Relaxed crystal structures

Fe6Ga2N (Fm-3m), relaxed in r2SCAN:
{"group": "Fm-3m", "cell": {"a": 7.472}, "sites": [["N", "4a", 0, 0, 0], ["Ga", "8c", 0.25, 0.25, 0.25], ["Fe", "24e", 0.2623, 0, 0]]}

FePd3 (P4/mmm), relaxed in r2SCAN:
{"group": "P4/mmm", "cell": {"a": 2.739, "c": 7.646}, "sites": [["Fe", "1a", 0, 0, 0], ["Pd", "2h", 0.5, 0.5, 0.2328], ["Pd", "1b", 0, 0, 0.5]]}

FeNi2Rh (P4/mmm), relaxed in r2SCAN:
{"group": "P4/mmm", "cell": {"a": 3.595, "c": 3.676}, "sites": [["Fe", "1a", 0, 0, 0], ["Rh", "1c", 0.5, 0.5, 0], ["Ni", "2e", 0, 0.5, 0.5]]}

ScFeRh2 (Fm-3m), relaxed in r2SCAN:
{"group": "Fm-3m", "cell": {"a": 6.194}, "sites": [["Fe", "4a", 0, 0, 0], ["Sc", "4b", 0.5, 0.5, 0.5], ["Rh", "8c", 0.25, 0.25, 0.25]]}

MgFeRh2 (Fm-3m), relaxed in r2SCAN:
{"group": "Fm-3m", "cell": {"a": 6.053}, "sites": [["Fe", "4a", 0, 0, 0], ["Mg", "4b", 0.5, 0.5, 0.5], ["Rh", "8c", 0.25, 0.25, 0.25]]}
